Relaxed structures: PtTe2 on Mo0.5W0.5Te2

In the stack, the two sheets are strained by up to about 3% to share a cell.

The stack (Mo8Pt13Te58W8), relaxed in r2SCAN+rVV10:
87
Lattice="14.2265 0 0 -7.1133 12.3205 0 0 0 24.2264" pbc="T T F"
Te -0.001 2.053 7.005
Te 3.558 2.054 7.008
Te 7.112 2.053 7.005
Te 10.671 2.054 7.008
Te -1.779 5.133 7.004
Te 1.779 5.134 7.007
Te 5.334 5.133 7.005
Te 8.892 5.134 7.008
Te -3.558 8.213 7.004
Te 0.001 8.214 7.006
Te 3.556 8.213 7.004
Te 7.114 8.214 7.008
Te -5.336 11.293 7.004
Te -1.777 11.295 7.007
Te 1.778 11.293 7.004
Te 5.336 11.294 7.008
Mo 0.003 0.002 8.799
Mo 7.119 0.002 8.795
Mo -1.775 3.082 8.798
W 1.774 3.077 8.799
Mo 5.34 3.082 8.798
W 8.889 3.079 8.799
Mo -3.554 6.164 8.796
W -0.005 6.157 8.796
Mo 3.559 6.161 8.798
W 7.108 6.159 8.799
Mo -5.332 9.244 8.796
W -1.782 9.239 8.794
Mo 1.782 9.241 8.794
W 5.33 9.238 8.799
W -3.56 12.319 8.797
W 3.553 12.318 8.799
Te -0.001 2.054 10.595
Te 3.561 2.054 10.592
Te 7.116 2.052 10.595
Te 10.67 2.054 10.592
Te -1.783 5.136 10.589
Te 1.777 5.133 10.589
Te 5.334 5.132 10.599
Te 8.891 5.137 10.593
Te -3.558 8.218 10.585
Te -0.001 8.213 10.578
Te 3.553 8.208 10.592
Te 7.113 8.215 10.593
Te -5.333 11.295 10.592
Te -1.772 11.295 10.581
Te 1.779 11.289 10.587
Te 5.336 11.292 10.592
Te 12.347 0.803 14.408
Te 1.952 1.749 14.408
Te 5.779 2.7 14.408
Te 9.61 3.645 14.408
Te -0.78 4.591 14.411
Te 3.052 5.542 14.409
Te 6.876 6.486 14.407
Te -3.521 7.43 14.414
Te 0.313 8.385 14.418
Te 4.142 9.334 14.41
Te 7.968 10.275 14.41
Te -2.431 11.226 14.415
Te 1.401 12.18 14.413
Pt 0.309 0.17 15.819
Pt 4.14 1.118 15.821
Pt 7.97 2.065 15.821
Pt 11.8 3.012 15.82
Pt 1.404 3.962 15.82
Pt 5.235 4.909 15.822
Pt 9.064 5.856 15.82
Pt -1.332 6.804 15.823
Pt 2.499 7.751 15.822
Pt 6.329 8.7 15.821
Pt -4.068 9.648 15.822
Pt -0.237 10.596 15.823
Pt 3.595 11.542 15.82
Te 6.329 0.487 17.234
Te 10.159 1.435 17.233
Te -0.236 2.382 17.232
Te 3.594 3.329 17.234
Te 7.423 4.277 17.235
Te -2.973 5.225 17.233
Te 0.858 6.172 17.233
Te 4.688 7.119 17.235
Te 8.516 8.067 17.234
Te -1.879 9.015 17.233
Te 1.951 9.964 17.233
Te 5.781 10.91 17.233
Te -4.615 11.858 17.233
